Relaxed point defects in SiSbPd6 (Pmc21)

Each is one defect in a periodic cell, named by the atoms that it adds and removes. Nearby atoms may have rearranged, and its site needn't be the most stable one. Unless it was free, the lattice is the bulk crystal's, which may come from another functional.

One interstitial He atom (HePd48Sb8Si8), relaxed in r2SCAN with the lattice free:
65
Lattice="-0.015 10.6511 -0.0069 7.9509 -5.3422 6.1143 7.9189 5.3192 -6.0951" pbc="T T T"
Pd 7.922 14.105 -5.976
Pd 7.883 8.661 -5.898
Pd 6.487 10.976 -4.984
Pd 10.16 8.613 -4.287
Pd 5.796 13.689 -4.118
Pd 10.153 13.805 -4.06
Pd 5.835 8.296 -3.959
Si 7.966 4.216 -3.691
Si 7.967 9.505 -3.666
Pd 11.02 6.336 -3.099
Pd 11.867 11.587 -2.958
Pd 8.004 12.505 -2.961
Pd 8.136 7.164 -2.938
Pd 3.947 6.41 -2.774
Pd 3.953 11.769 -2.782
Sb 3.958 3.864 -2.518
Sb 11.888 9.026 -2.382
Sb 3.967 9.226 -2.422
Sb 11.873 3.969 -2.276
Pd 6.448 4.996 -2.006
Pd 6.483 10.292 -1.985
Pd 9.417 10.18 -1.928
Pd 9.262 4.756 -1.775
Pd 13.621 2.1 -1.09
Pd 2.136 2.333 -1.083
Pd 5.833 2.328 -1.114
Pd 2.144 7.632 -1.082
Pd 5.795 7.604 -1.08
Pd 10.223 2.16 -1.043
Pd 10.121 7.572 -0.852
Pd 13.661 7.551 -0.893
Si 8.018 1.134 -0.701
Si 7.942 6.476 -0.637
Pd 4.025 4.396 -0.011
Pd 3.991 9.629 0.135
Pd 7.971 3.374 0.177
Pd 7.894 8.782 0.158
Pd 11.92 9.533 0.178
Pd 12.034 4.094 0.291
Sb 3.99 1.531 0.55
Sb 3.968 6.882 0.636
Sb 11.932 1.377 0.77
Sb 11.903 6.625 0.769
Pd 1.446 0.372 0.913
Pd 6.516 0.394 0.916
Pd 1.444 5.808 1.044
Pd 9.402 0.366 1.097
Pd 14.435 0.357 1.105
Pd 9.377 5.651 1.131
Pd 6.488 5.78 1.08
Pd 5.721 3.2 1.852
Pd 10.053 8.374 1.971
Pd 10.106 3.017 2.055
Pd 5.697 8.474 2.086
Si 7.896 -1.1 2.437
Si 7.92 4.152 2.426
He 5.402 0.922 3.059
Pd 7.885 7.172 3.139
Pd 7.871 1.83 3.152
Pd 9.419 -0.372 4.128
Pd 6.458 4.83 4.143
Pd 9.4 4.953 4.109
Pd 6.603 -0.612 4.392
Si 7.896 -4.227 5.392
Si 7.929 1.147 5.449
